Relaxed structures from a DFT study of SiCl2 adsorbed on Ni(111)

They can include metastable forms and reference structures, such as a clean host or a free molecule. Learned potentials proposed many of the starting structures, and made any amorphous part.

A slab (Cl2Ni64Si, net moment 38.7 μB), relaxed in rev-vdW-DF2 with the first 32 atoms held:
67
Lattice="9.8909 0 0 -4.9455 8.5658 0 0 0 22.5" pbc="T T F"
Ni 0 0 6
Ni 2.473 0 6
Ni 4.946 0 6
Ni 7.418 0 6
Ni -1.236 2.141 6
Ni 1.236 2.141 6
Ni 3.709 2.141 6
Ni 6.182 2.141 6
Ni -2.473 4.283 6
Ni 0 4.283 6
Ni 2.473 4.283 6
Ni 4.946 4.283 6
Ni -3.709 6.424 6
Ni -1.236 6.424 6
Ni 1.236 6.424 6
Ni 3.709 6.424 6
Ni 0 1.428 8.019
Ni 2.473 1.428 8.019
Ni 4.946 1.428 8.019
Ni 7.418 1.428 8.019
Ni -1.236 3.569 8.019
Ni 1.236 3.569 8.019
Ni 3.709 3.569 8.019
Ni 6.182 3.569 8.019
Ni -2.473 5.71 8.019
Ni 0 5.71 8.019
Ni 2.473 5.71 8.019
Ni 4.946 5.71 8.019
Ni -3.709 7.852 8.019
Ni -1.236 7.852 8.019
Ni 1.236 7.852 8.019
Ni 3.709 7.852 8.019
Ni 1.242 0.711 10.03
Ni 3.716 0.707 10.03
Ni 6.188 0.712 10.031
Ni 8.659 0.712 10.031
Ni 0.007 2.849 10.02
Ni 2.476 2.855 10.029
Ni 4.954 2.854 10.032
Ni 7.43 2.861 10.039
Ni -1.228 4.996 10.017
Ni 1.242 5.003 10.048
Ni 3.716 4.994 10.031
Ni 6.197 4.996 10.039
Ni -2.47 7.139 10.02
Ni 0.014 7.129 10.049
Ni 4.95 7.135 10.03
Ni 2.467 7.129 10.052
Ni 2.475 0.005 12.028
Ni 4.95 0.022 12.024
Ni 7.429 0.009 12.023
Ni -1.223 2.126 12.031
Ni 1.248 2.132 12.027
Ni 3.721 2.141 12.028
Ni 6.195 2.149 12.03
Ni 0.019 4.231 12.039
Ni 2.502 4.264 12.024
Ni 4.965 4.28 12.03
Ni -3.711 6.434 12.03
Ni 3.729 6.419 12.024
Ni -1.267 6.457 12.037
Ni -4.939 8.564 12.03
Ni -2.456 4.286 12.062
Ni 1.259 6.43 12.143
Si -0.609 5.356 13.798
Cl 1.138 6.344 14.632
Cl -1.625 4.776 15.5

A slab (Cl2Ni64Si, net moment 38.7 μB), relaxed in rev-vdW-DF2 with the first 32 atoms held:
67
Lattice="9.8909 0 0 -4.9455 8.5658 0 0 0 22.5" pbc="T T F"
Ni 0 0 6
Ni 2.473 0 6
Ni 4.946 0 6
Ni 7.418 0 6
Ni -1.236 2.141 6
Ni 1.236 2.141 6
Ni 3.709 2.141 6
Ni 6.182 2.141 6
Ni -2.473 4.283 6
Ni 0 4.283 6
Ni 2.473 4.283 6
Ni 4.946 4.283 6
Ni -3.709 6.424 6
Ni -1.236 6.424 6
Ni 1.236 6.424 6
Ni 3.709 6.424 6
Ni 0 1.428 8.019
Ni 2.473 1.428 8.019
Ni 4.946 1.428 8.019
Ni 7.418 1.428 8.019
Ni -1.236 3.569 8.019
Ni 1.236 3.569 8.019
Ni 3.709 3.569 8.019
Ni 6.182 3.569 8.019
Ni -2.473 5.71 8.019
Ni 0 5.71 8.019
Ni 2.473 5.71 8.019
Ni 4.946 5.71 8.019
Ni -3.709 7.852 8.019
Ni -1.236 7.852 8.019
Ni 1.236 7.852 8.019
Ni 3.709 7.852 8.019
Ni 1.243 0.714 10.023
Ni 3.715 0.711 10.031
Ni 8.655 0.709 10.039
Ni 2.47 2.847 10.038
Ni 4.949 2.849 10.03
Ni 0.009 2.851 10.023
Ni 7.422 2.851 10.026
Ni -1.232 4.99 10.031
Ni 1.242 4.994 10.031
Ni 3.71 4.995 10.031
Ni 6.185 4.993 10.032
Ni -2.47 7.136 10.031
Ni 0.007 7.136 10.029
Ni 4.949 7.135 10.025
Ni 6.2 0.708 10.052
Ni 2.482 7.149 10.053
Ni 3.706 2.137 12.03
Ni -1.242 2.196 12.041
Ni 6.173 2.159 12.021
Ni -2.474 4.289 12.03
Ni 0.008 4.292 12.031
Ni 2.473 4.273 12.03
Ni 4.945 4.277 12.031
Ni -3.697 6.411 12.031
Ni -1.231 6.42 12.029
Ni 1.237 6.412 12.022
Ni 3.726 6.399 12.023
Ni -4.892 8.522 12.041
Ni -2.453 8.557 12.031
Ni -0.004 8.562 12.023
Ni 1.233 2.133 12.059
Ni 2.466 8.556 12.14
Si -0.614 1.063 13.795
Cl 7.53 0.063 14.618
Cl 0.388 1.635 15.508

A slab (Cl2Ni64Si, net moment 38.7 μB), relaxed in rev-vdW-DF2 with the first 32 atoms held:
67
Lattice="9.8909 0 0 -4.9455 8.5658 0 0 0 22.5" pbc="T T F"
Ni 0 0 6
Ni 2.473 0 6
Ni 4.946 0 6
Ni 7.418 0 6
Ni -1.236 2.141 6
Ni 1.236 2.141 6
Ni 3.709 2.141 6
Ni 6.182 2.141 6
Ni -2.473 4.283 6
Ni 0 4.283 6
Ni 2.473 4.283 6
Ni 4.946 4.283 6
Ni -3.709 6.424 6
Ni -1.236 6.424 6
Ni 1.236 6.424 6
Ni 3.709 6.424 6
Ni 0 1.428 8.019
Ni 2.473 1.428 8.019
Ni 4.946 1.428 8.019
Ni 7.418 1.428 8.019
Ni -1.236 3.569 8.019
Ni 1.236 3.569 8.019
Ni 3.709 3.569 8.019
Ni 6.182 3.569 8.019
Ni -2.473 5.71 8.019
Ni 0 5.71 8.019
Ni 2.473 5.71 8.019
Ni 4.946 5.71 8.019
Ni -3.709 7.852 8.019
Ni -1.236 7.852 8.019
Ni 1.236 7.852 8.019
Ni 3.709 7.852 8.019
Ni 1.242 0.71 10.031
Ni 6.182 0.708 10.038
Ni 8.661 0.714 10.023
Ni -0.004 2.847 10.038
Ni 2.476 2.849 10.03
Ni 4.949 2.851 10.026
Ni 7.427 2.85 10.023
Ni -1.231 4.994 10.031
Ni 1.237 4.995 10.031
Ni 3.712 4.992 10.032
Ni 6.186 4.99 10.031
Ni -2.466 7.136 10.029
Ni 2.476 7.135 10.025
Ni 4.948 7.136 10.031
Ni 3.727 0.708 10.052
Ni 0.009 7.149 10.053
Ni 1.233 2.137 12.03
Ni 3.699 2.159 12.02
Ni 6.175 2.195 12.041
Ni -2.466 4.292 12.031
Ni 0 4.273 12.03
Ni 2.471 4.277 12.031
Ni 4.944 4.289 12.031
Ni -3.704 6.42 12.029
Ni -1.237 6.412 12.022
Ni 1.253 6.399 12.022
Ni 3.72 6.411 12.031
Ni 2.525 8.522 12.04
Ni -4.927 8.557 12.031
Ni -2.478 8.562 12.022
Ni 8.65 2.132 12.058
Ni -0.007 8.556 12.141
Si 6.796 1.058 13.794
Cl 5.048 0.062 14.616
Cl 7.803 1.631 15.504
